Relaxed crystal structures

Ti5MoSn3 (P63/mcm), relaxed in r2SCAN:
{"group": "P6_3/mcm", "cell": {"a": 8.229, "c": 5.555}, "sites": [["Ti", "4d", "1/3", "2/3", 0], ["Ti", "6g", 0.2763, 0, 0.25], ["Sn", "6g", 0.6221, 0, 0.25], ["Mo", "2b", 0, 0, 0]]}

Ti5MoSb3 (P63/mcm), relaxed in r2SCAN:
{"group": "P6_3/mcm", "cell": {"a": 8.271, "c": 5.477}, "sites": [["Ti", "4d", "1/3", "2/3", 0], ["Ti", "6g", 0.2777, 0, 0.25], ["Sb", "6g", 0.6214, 0, 0.25], ["Mo", "2b", 0, 0, 0]]}

Ti5MoGa3 (P63/mcm), relaxed in r2SCAN:
{"group": "P6_3/mcm", "cell": {"a": 7.797, "c": 5.385}, "sites": [["Ti", "4d", "1/3", "2/3", 0], ["Ti", "6g", 0.3269, 0, 0.25], ["Ga", "6g", 0.6632, 0, 0.25], ["Mo", "2b", 0, 0, 0]]}

TiMoGa6 (P4/mmm), relaxed in r2SCAN:
{"group": "P4/mmm", "cell": {"a": 3.75, "c": 8.59}, "sites": [["Ti", "1a", 0, 0, 0], ["Mo", "1d", 0.5, 0.5, 0.5], ["Ga", "1c", 0.5, 0.5, 0], ["Ga", "1b", 0, 0, 0.5], ["Ga", "4i", 0, 0.5, 0.2472]]}

Ti4Mo5Al23 (P4/mmm), relaxed in r2SCAN:
{"group": "P4/mmm", "cell": {"a": 7.656, "c": 8.32}, "sites": [["Ti", "1a", 0, 0, 0], ["Ti", "2f", 0, 0.5, 0], ["Ti", "1c", 0.5, 0.5, 0], ["Mo", "4k", 0.255, 0.255, 0.5], ["Mo", "1b", 0, 0, 0.5], ["Al", "4j", 0.2496, 0.2496, 0], ["Al", "2e", 0, 0.5, 0.5], ["Al", "1d", 0.5, 0.5, 0.5], ["Al", "8s", 0.2522, 0, 0.2534], ["Al", "8t", 0.2519, 0.5, 0.2494]]}

Ti8Mo9Al47 (Pmmm), relaxed in r2SCAN:
{"group": "Pmmm", "cell": {"a": 10.768, "b": 10.748, "c": 8.397}, "sites": [["Mo", "1a", 0, 0, 0], ["Mo", "2i", 0.2511, 0, 0], ["Mo", "2k", 0.2508, 0.5, 0], ["Mo", "4z", 0.25, 0.2501, 0.5], ["Ti", "2m", 0, 0.2527, 0], ["Ti", "2o", 0.5, 0.2505, 0], ["Ti", "1c", 0, 0, 0.5], ["Ti", "1d", 0.5, 0, 0.5], ["Ti", "1g", 0, 0.5, 0.5], ["Ti", "1h", 0.5, 0.5, 0.5], ["Al", "1b", 0.5, 0, 0], ["Al", "1e", 0, 0.5, 0], ["Al", "1f", 0.5, 0.5, 0], ["Al", "4y", 0.2502, 0.2503, 0], ["Al", "2j", 0.2496, 0, 0.5], ["Al", "2l", 0.2505, 0.5, 0.5], ["Al", "2n", 0, 0.2493, 0.5], ["Al", "2p", 0.5, 0.2501, 0.5], ["Al", "8A", 0.1246, 0.1251, 0.2484], ["Al", "8A", 0.3753, 0.1251, 0.2502], ["Al", "8A", 0.1251, 0.375, 0.2499], ["Al", "8A", 0.3754, 0.3752, 0.2499]]}

Ti10Mo7Al47 (Pmmm), relaxed in r2SCAN:
{"group": "Pmmm", "cell": {"a": 10.78, "b": 10.789, "c": 8.403}, "sites": [["Mo", "1a", 0, 0, 0], ["Ti", "2i", 0.2519, 0, 0], ["Mo", "2k", 0.2509, 0.5, 0], ["Mo", "4z", 0.2493, 0.2508, 0.5], ["Ti", "2m", 0, 0.2537, 0], ["Ti", "2o", 0.5, 0.2505, 0], ["Ti", "1c", 0, 0, 0.5], ["Ti", "1d", 0.5, 0, 0.5], ["Ti", "1g", 0, 0.5, 0.5], ["Ti", "1h", 0.5, 0.5, 0.5], ["Al", "1b", 0.5, 0, 0], ["Al", "1e", 0, 0.5, 0], ["Al", "1f", 0.5, 0.5, 0], ["Al", "4y", 0.2504, 0.2522, 0], ["Al", "2j", 0.2496, 0, 0.5], ["Al", "2l", 0.2501, 0.5, 0.5], ["Al", "2n", 0, 0.2493, 0.5], ["Al", "2p", 0.5, 0.2498, 0.5], ["Al", "8A", 0.1259, 0.1265, 0.2462], ["Al", "8A", 0.375, 0.1256, 0.2499], ["Al", "8A", 0.1249, 0.3755, 0.2506], ["Al", "8A", 0.3755, 0.3754, 0.2508]]}

Ti11Mo10Al59 (P2/m), relaxed in r2SCAN:
{"group": "P2/m", "cell": {"a": 12.033, "b": 8.414, "c": 12.028, "beta": 90.06}, "sites": [["Mo", "1a", 0, 0, 0], ["Mo", "2m", 0.2005, 0, 0.8996], ["Mo", "2m", 0.3997, 0, 0.2989], ["Mo", "1c", 0, 0, 0.5], ["Mo", "2n", 0.3, 0.5, 0.0988], ["Mo", "2n", 0.0993, 0.5, 0.7], ["Ti", "2m", 0.1014, 0, 0.2019], ["Ti", "2m", 0.299, 0, 0.6006], ["Ti", "1d", 0.5, 0, 0], ["Ti", "1b", 0, 0.5, 0], ["Ti", "2n", 0.3995, 0.5, 0.8005], ["Ti", "2n", 0.1993, 0.5, 0.3997], ["Ti", "1h", 0.5, 0.5, 0.5], ["Al", "2m", 0.4008, 0, 0.7996], ["Al", "2m", 0.201, 0, 0.4012], ["Al", "2m", 0.3003, 0, 0.0996], ["Al", "2m", 0.0996, 0, 0.6997], ["Al", "1g", 0.5, 0, 0.5], ["Al", "2n", 0.1994, 0.5, 0.8997], ["Al", "2n", 0.3997, 0.5, 0.2989], ["Al", "1f", 0, 0.5, 0.5], ["Al", "2n", 0.1001, 0.5, 0.1993], ["Al", "2n", 0.2994, 0.5, 0.6004], ["Al", "1e", 0.5, 0.5, 0], ["Al", "4o", 0.1497, 0.2485, 0.0499], ["Al", "4o", 0.5498, 0.2502, 0.8507], ["Al", "4o", 0.9495, 0.2496, 0.6498], ["Al", "4o", 0.35, 0.25, 0.45], ["Al", "4o", 0.7501, 0.25, 0.2501], ["Al", "4o", 0.0492, 0.2484, 0.8499], ["Al", "4o", 0.4501, 0.2504, 0.6504], ["Al", "4o", 0.8502, 0.2499, 0.4499], ["Al", "4o", 0.25, 0.2499, 0.2496], ["Al", "4o", 0.6497, 0.2496, 0.0506]]}

Ti11Mo10Al59 (C2/m), relaxed in r2SCAN:
{"group": "C2/m", "cell": {"a": 9.293, "b": 3.714, "c": 70.945, "beta": 92.64}, "sites": [["Ti", "2a", 0, 0, 0], ["Ti", "4i", 0.6789, 0, 0.2755], ["Ti", "4i", 0.5277, 0, 0.3251], ["Ti", "4i", 0.3771, 0, 0.3752], ["Ti", "4i", 0.2262, 0, 0.4251], ["Ti", "4i", 0.0753, 0, 0.475], ["Mo", "4i", 0.8505, 0, 0.0476], ["Mo", "4i", 0.9869, 0, 0.0908], ["Mo", "4i", 0.8392, 0, 0.1376], ["Mo", "4i", 0.6916, 0, 0.1844], ["Mo", "4i", 0.8276, 0, 0.2275], ["Al", "4i", 0.7115, 0, 0.0126], ["Al", "4i", 0.4263, 0, 0.0248], ["Al", "4i", 0.1422, 0, 0.0383], ["Al", "4i", 0.5572, 0, 0.0632], ["Al", "4i", 0.2799, 0, 0.0747], ["Al", "4i", 0.6962, 0, 0.0997], ["Al", "4i", 0.4073, 0, 0.113], ["Al", "4i", 0.1249, 0, 0.1252], ["Al", "4i", 0.5536, 0, 0.15], ["Al", "4i", 0.2714, 0, 0.1623], ["Al", "4i", 0.9824, 0, 0.1756], ["Al", "4i", 0.3984, 0, 0.2005], ["Al", "4i", 0.1213, 0, 0.2121], ["Al", "4i", 0.5366, 0, 0.237], ["Al", "4i", 0.252, 0, 0.2505], ["Al", "4i", 0.9667, 0, 0.2626], ["Al", "4i", 0.3911, 0, 0.2877], ["Al", "4i", 0.103, 0, 0.3003], ["Al", "4i", 0.8157, 0, 0.3128], ["Al", "4i", 0.2402, 0, 0.3377], ["Al", "4i", 0.9526, 0, 0.3502], ["Al", "4i", 0.6651, 0, 0.3627], ["Al", "4i", 0.0892, 0, 0.3876], ["Al", "4i", 0.8017, 0, 0.4001], ["Al", "4i", 0.5141, 0, 0.4127], ["Al", "4i", 0.9382, 0, 0.4375], ["Al", "4i", 0.6507, 0, 0.4501], ["Al", "4i", 0.3632, 0, 0.4626], ["Al", "4i", 0.7875, 0, 0.4875], ["Al", "2d", 0, 0.5, 0.5]]}
